Relaxed surfaces of TbPdTl (P-62m)

Miller indices refer to the conventional cell with roughly a = 7.8 Å, c = 3.8 Å. A slab's termination, or an adsorbate's site, needn't be the most stable one. Unless it was free, the lattice is the bulk crystal's, which may come from another functional.

A (11-21) slab (12 Pd, 12 Tb and 12 Tl atoms), relaxed in r2SCAN with the first 18 atoms held:
36
Lattice="8.6712 0 0 -1.8702 8.4671 0 0 0 24.8775" pbc="T T F"
Pd 1.644 2.046 10.404
Tl 6.683 8.32 10.499
Tb 4.703 5.855 10.93
Tl 4.346 2.522 11.034
Tl 1.525 4.787 11.034
Tb 7.483 2.871 11.497
Tb 1.189 7.926 11.497
Pd 5.979 0.247 11.76
Pd -1.048 5.892 11.76
Pd 3.287 4.093 13.117
Tl 1.525 1.899 13.212
Tb 6.347 7.901 13.644
Tl 5.989 4.568 13.748
Tl 3.169 6.834 13.748
Tb 4.703 1.505 14.21
Tb 0.456 4.917 14.21
Pd 7.623 2.293 14.474
Pd 0.595 7.938 14.474
Tl 5.075 6.318 7.684
Pd 6.791 8.454 7.804
Tl 2.747 0.511 8.109
Tl -0.094 2.793 8.109
Tb 3.06 3.81 8.393
Tb 5.879 0.774 8.835
Tb -0.513 5.908 8.835
Pd 5.994 3.882 9.066
Pd 2.498 6.69 9.066
Pd 4.96 6.175 15.835
Tb 1.255 1.562 16.24
Tl 3.221 4.01 16.154
Tl 6.835 0.369 16.688
Tb 6.414 3.626 16.715
Tl -1.114 6.754 16.688
Tb 2.158 7.045 16.715
Pd 4.234 1.468 16.909
Pd 0.521 4.451 16.909

A (11-21) slab (24 Pd, 24 Tb and 24 Tl atoms), relaxed in r2SCAN with the first 26 atoms held:
72
Lattice="8.6712 0 0 3.7404 16.9343 0 0 0 26.2343" pbc="T T F"
Tb 3.059 0.541 11.497
Tb 9.353 5.596 11.497
Tb 4.93 9.008 11.497
Tb 11.224 14.064 11.497
Pd 0.822 2.575 11.76
Pd 7.849 8.22 11.76
Pd 2.692 11.042 11.76
Pd 9.72 16.687 11.76
Pd 5.157 4.375 13.117
Pd 7.028 12.842 13.117
Tl 3.395 6.568 13.212
Tl 5.266 15.035 13.212
Tb 8.217 0.566 13.644
Tb 10.087 9.033 13.644
Tl 5.039 1.634 13.748
Tl 7.859 3.899 13.748
Tl 6.909 10.101 13.748
Tl 9.73 12.366 13.748
Tb 2.326 3.55 14.21
Tb 6.573 6.962 14.21
Tb 4.196 12.017 14.21
Tb 8.443 15.429 14.21
Pd 2.465 0.529 14.474
Pd 9.493 6.174 14.474
Pd 4.336 8.996 14.474
Pd 11.363 14.641 14.474
Tl 6.936 2.15 7.748
Pd 0.021 0.041 7.889
Tl 8.912 10.515 7.908
Tl 3.665 14.167 8.082
Tl 6.538 16.417 8.087
Tl 1.751 5.725 8.243
Tl 4.485 8.002 8.232
Tb 4.918 4.654 8.435
Tb 6.817 13.132 8.418
Tb 9.648 16.158 8.849
Tb 1.349 2.518 8.852
Tb 7.633 7.665 8.905
Tb 3.29 11.138 8.894
Pd 4.357 1.788 9.094
Pd 7.839 4.586 9.086
Pd 6.239 10.266 9.078
Pd 9.741 13.08 9.084
Tl 10.439 8.588 10.301
Pd 5.382 14.895 10.379
Pd 3.512 6.421 10.454
Tl 8.585 0.108 10.603
Tb 6.549 2.634 11.02
Tl 3.359 3.677 11.041
Tb 8.437 11.094 11.019
Tl 8.081 14.451 11.038
Tl 6.211 5.955 11.065
Tl 5.258 12.17 11.061
Pd 6.843 2.272 15.823
Pd 8.721 10.739 15.83
Tl 5.101 4.439 16.136
Tb 3.137 6.904 16.238
Tl 6.994 12.889 16.159
Tb 5.003 15.347 16.294
Tb 4.004 1.386 16.718
Tl 0.786 1.778 16.704
Tb 8.298 4.856 16.709
Tl 8.706 8.091 16.682
Tb 5.898 9.869 16.715
Tl 2.638 10.171 16.689
Tb 10.199 13.303 16.726
Tl 10.512 16.546 16.709
Pd 2.411 4.066 16.912
Pd 6.108 6.984 16.914
Pd 4.298 12.441 16.917
Pd 7.952 15.425 16.916
Pd 4.002 16.622 18.349

A (30-32) slab (24 Pd, 24 Tb and 24 Tl atoms), relaxed in r2SCAN:
72
Lattice="7.8063 0 0 0 17.6375 0 0 0 26.1133" pbc="T T F"
Tl 2.925 4.962 7.574
Tb 1.518 2.01 7.979
Tl 2.043 16.398 8.003
Pd 3.745 7.489 8.098
Tb 0.912 7.551 8.147
Tl 3.065 10.241 8.073
Pd 0.161 4.703 8.227
Pd 0.2 10.55 8.33
Tb 1.663 13.065 8.546
Tl 6.835 15.056 8.94
Tl 5.944 8.809 9.179
Tb 5.556 12.08 9.246
Pd 7.727 0.017 9.425
Tl 6.529 2.553 9.399
Pd 3.749 2.932 9.469
Pd 3.937 14.671 9.503
Tb 4.688 17.51 9.476
Tb 5.421 5.515 9.692
Tb 1.477 4.465 10.639
Tl 2.821 7.441 10.71
Pd 7.757 7.076 10.791
Tl 2.066 1.105 10.914
Pd 3.948 9.976 10.87
Pd 0.023 12.941 10.868
Tb 0.741 9.997 10.975
Tb 1.557 15.475 11.245
Tl 2.925 12.555 11.296
Tb 5.493 14.537 12.028
Tl 6.777 17.436 12.028
Pd 7.743 2.403 12.175
Tb 4.633 2.41 12.27
Pd 3.868 5.32 12.277
Pd 3.92 17.084 12.278
Tl 5.953 11.273 12.368
Tl 6.728 5.013 12.591
Tb 5.453 7.957 12.568
Tb 1.55 6.922 13.545
Tl 2.825 9.867 13.523
Tl 2.05 3.606 13.745
Pd 7.771 9.559 13.836
Tb 0.73 12.469 13.843
Pd 0.017 15.433 13.835
Pd 3.839 12.476 13.938
Tb 1.59 0.343 14.085
Tl 2.874 15.081 14.085
Tl 6.828 2.325 14.817
Tb 5.46 17.041 14.868
Tb 4.644 4.882 15.138
Pd 3.926 1.938 15.245
Pd 0.045 4.903 15.243
Tl 5.969 13.774 15.199
Pd 3.854 7.804 15.322
Tl 6.724 7.438 15.404
Tb 5.38 10.414 15.474
Tb 1.518 9.364 16.421
Pd 0.034 0.208 16.61
Pd 7.652 11.947 16.645
Tb 0.785 15.007 16.637
Tl 2.626 12.327 16.714
Pd 3.824 14.862 16.688
Tb 1.652 2.799 16.867
Tl 2.041 6.071 16.934
Tl 2.932 17.46 17.174
Tb 5.566 1.814 17.567
Pd 4.103 4.329 17.783
Pd 4.064 10.176 17.886
Tl 6.968 4.638 18.041
Tb 4.815 7.328 17.966
Pd 7.648 7.39 18.016
Tb 5.421 12.869 18.135
Tl 5.946 16.118 18.111
Tl 6.828 9.917 18.54

A (20-21) slab (30 Pd, 30 Tb and 30 Tl atoms), relaxed in r2SCAN with the first 28 atoms held:
90
Lattice="10.8603 0 0 5.2493 14.5694 0 0 0 27.9714" pbc="T T F"
Pd 9.367 3.608 11.887
Pd 6.562 10.892 11.887
Tb 7.51 1.207 11.956
Tb 4.705 8.492 11.956
Tl 12.742 6.852 12.727
Tl 9.937 14.137 12.727
Tb 9.549 6.175 13.497
Tb 6.743 13.46 13.497
Pd 6.562 6.71 13.566
Pd 14.616 13.994 13.566
Tl 7.312 3.935 13.897
Tl 4.507 11.22 13.897
Pd 5.249 2.022 13.986
Tb 4.119 4.957 13.986
Pd 13.304 9.306 13.986
Tb 12.174 12.241 13.986
Tl 2.436 2.057 14.074
Tl 10.49 9.342 14.074
Pd 11.992 4.618 14.405
Pd 9.186 11.903 14.405
Tb 10.135 2.218 14.475
Tb 7.329 9.503 14.475
Tl 7.312 0.578 15.245
Tl 4.507 7.863 15.245
Tb 12.174 7.186 16.015
Tb 9.368 14.47 16.015
Pd 1.131 0.436 16.084
Pd 9.186 7.72 16.084
Tl 7.349 4.899 7.824
Tl 10.158 9.012 8.62
Tl 2.072 1.696 8.664
Tb 4.197 4.093 8.659
Tl 5.159 7.236 8.693
Tb 12.306 11.358 8.683
Pd 12.232 4.49 8.806
Pd 9.458 11.809 8.819
Tl 13.231 14.505 8.759
Pd 7.941 7.342 9.018
Pd 10.689 0.018 9.065
Tb 9.622 2.779 9.104
Tb 6.856 10.06 9.129
Pd 6.728 2.511 9.382
Tb 4.885 0.096 9.527
Tb 12.909 7.394 9.513
Pd 3.938 9.745 9.499
Tl 10.061 5.827 10.031
Tl 7.262 13.133 10.021
Tb 14.952 12.457 10.947
Pd 3.909 5.687 11.003
Pd 11.985 12.961 11.021
Tb 6.864 5.18 11.058
Tl 4.662 2.862 11.409
Pd 10.661 8.222 11.446
Tl 12.701 10.161 11.432
Pd 2.612 0.954 11.467
Tb 1.485 3.92 11.506
Tb 9.536 11.209 11.513
Tl 10.704 1.042 11.613
Tl 7.898 8.323 11.612
Tl 9.92 4.918 16.356
Tl 7.107 12.207 16.359
Pd 7.936 2.998 16.518
Tb 6.766 5.957 16.468
Pd 5.117 10.276 16.515
Tl 13.174 10.351 16.539
Tb 14.82 13.24 16.459
Tl 5.128 3.033 16.562
Tb 1.937 3.28 16.915
Pd 3.782 5.634 16.964
Tb 9.969 10.538 17.016
Pd 11.834 12.907 16.956
Tl 9.978 1.61 17.943
Tl 7.168 8.916 17.948
Tb 6.815 0.846 18.454
Tb 4.011 8.148 18.452
Pd 11.912 8.636 18.479
Pd 3.802 1.389 18.58
Tb 9.538 6.911 18.839
Pd 10.55 4.158 18.944
Pd 7.799 11.455 18.909
Tb 6.729 14.212 18.869
Pd 6.461 6.474 19.165
Tl 9.862 13.214 19.201
Pd 14.479 13.718 19.155
Tl 7.788 3.909 19.341
Tb 4.636 4.258 19.309
Tl 12.681 5.949 19.288
Tl 5.006 11.198 19.321
Tb 12.667 11.499 19.291
Tl 1.756 2.745 20.15

A (10-11) slab (12 Pd, 12 Tb and 12 Tl atoms), relaxed in r2SCAN with the first 14 atoms held:
36
Lattice="7.8063 0 0 3.9031 7.7431 0 0 0 28.2444" pbc="T T F"
Tl 10.665 7.084 11.868
Pd 7.806 6.696 12.085
Tb 4.661 1.841 12.634
Pd 7.806 1.841 12.634
Pd 3.903 4.728 13.183
Tl 6.762 4.34 13.4
Tb 5.476 7.206 13.962
Tl 2.089 2.761 14.282
Tb 9.379 6.059 14.602
Tl 6.762 1.182 15.164
Pd 3.903 0.793 15.381
Tb 4.661 3.681 15.93
Pd 7.806 3.681 15.93
Pd 3.903 6.569 16.48
Tl 6.077 6.799 7.807
Tb 1.577 2.333 8.283
Tl 3.038 5.273 8.495
Pd 7.993 4.911 8.923
Pd 7.786 0.044 9.313
Tb 8.696 7.689 9.411
Tl 6.65 2.55 9.865
Pd 3.822 2.845 9.941
Tb 5.462 5.325 10.719
Tl 2.077 0.853 11.019
Tb 9.336 4.193 11.34
Tl 6.784 6.182 16.659
Tb 1.549 1.338 17.177
Tl 9.883 4.678 17.575
Tb 5.472 0.161 17.93
Tl 6.593 3.024 18.612
Pd 3.772 2.651 18.656
Tb 4.765 5.594 19.08
Pd 7.79 5.517 19.237
Pd 7.999 0.702 19.508
Tl 2.964 0.208 20.065
Tb 9.266 3.152 20.215
